Relaxed crystal structures

HfMoIr6 (Fm-3m), relaxed in r2SCAN:
{"group": "Fm-3m", "cell": {"a": 7.8}, "sites": [["Hf", "4a", 0, 0, 0], ["Mo", "4b", 0.5, 0.5, 0.5], ["Ir", "24d", 0, 0.25, 0.25]]}

MoOs6Si (P-6m2), relaxed in r2SCAN:
{"group": "P-6m2", "cell": {"a": 5.485, "c": 4.318}, "sites": [["Mo", "1c", "1/3", "2/3", 0], ["Os", "3j", 0.8286, 0.1714, 0], ["Si", "1f", "2/3", "1/3", 0.5], ["Os", "3k", 0.1658, 0.8342, 0.5]]}

Os7Si (P-6m2), relaxed in r2SCAN:
{"group": "P-6m2", "cell": {"a": 5.463, "c": 4.294}, "sites": [["Os", "1c", "1/3", "2/3", 0], ["Os", "3j", 0.8296, 0.1704, 0], ["Si", "1f", "2/3", "1/3", 0.5], ["Os", "3k", 0.1677, 0.8323, 0.5]]}

MoOs5Si4 (P4/mmm), relaxed in r2SCAN:
{"group": "P4/mmm", "cell": {"a": 2.91, "c": 15.431}, "sites": [["Mo", "1a", 0, 0, 0], ["Os", "2h", 0.5, 0.5, 0.1204], ["Os", "2h", 0.5, 0.5, 0.31], ["Os", "1d", 0.5, 0.5, 0.5], ["Si", "2g", 0, 0, 0.2105], ["Si", "2g", 0, 0, 0.4038]]}

MoOs3Si2 (P4/mmm), relaxed in r2SCAN:
{"group": "P4/mmm", "cell": {"a": 2.892, "c": 9.579}, "sites": [["Mo", "1a", 0, 0, 0], ["Os", "2h", 0.5, 0.5, 0.1951], ["Os", "1d", 0.5, 0.5, 0.5], ["Si", "2g", 0, 0, 0.3422]]}

MoOs6Si3 (P4mm), relaxed in r2SCAN:
{"group": "P4mm", "cell": {"a": 2.864, "c": 16.276}, "sites": [["Mo", "1a", 0, 0, 0], ["Os", "1b", 0.5, 0.5, 0.1165], ["Si", "1a", 0, 0, 0.203], ["Os", "1b", 0.5, 0.5, 0.2955], ["Os", "1a", 0, 0, 0.4078], ["Os", "1b", 0.5, 0.5, 0.5222], ["Si", "1a", 0, 0, 0.6111], ["Os", "1b", 0.5, 0.5, 0.7022], ["Si", "1a", 0, 0, 0.797], ["Os", "1b", 0.5, 0.5, 0.8829]]}

MoOs5Si4 (P4/mmm), relaxed in r2SCAN:
{"group": "P4/mmm", "cell": {"a": 2.913, "c": 30.858}, "sites": [["Os", "1c", 0.5, 0.5, 0], ["Mo", "2g", 0, 0, 0.0592], ["Os", "2h", 0.5, 0.5, 0.1193], ["Si", "2g", 0, 0, 0.1639], ["Os", "2h", 0.5, 0.5, 0.214], ["Si", "2g", 0, 0, 0.2604], ["Os", "2h", 0.5, 0.5, 0.3091], ["Si", "2g", 0, 0, 0.3563], ["Os", "2h", 0.5, 0.5, 0.4045], ["Si", "2g", 0, 0, 0.4521], ["Os", "1d", 0.5, 0.5, 0.5]]}

MoOs5Si4 (P4mm), relaxed in r2SCAN:
{"group": "P4mm", "cell": {"a": 2.906, "c": 15.541}, "sites": [["Mo", "1a", 0, 0, 0], ["Si", "1b", 0.5, 0.5, 0.1076], ["Os", "1a", 0, 0, 0.1979], ["Si", "1b", 0.5, 0.5, 0.2975], ["Os", "1a", 0, 0, 0.386], ["Os", "1b", 0.5, 0.5, 0.51], ["Si", "1a", 0, 0, 0.5993], ["Os", "1b", 0.5, 0.5, 0.6964], ["Si", "1a", 0, 0, 0.7909], ["Os", "1b", 0.5, 0.5, 0.8837]]}
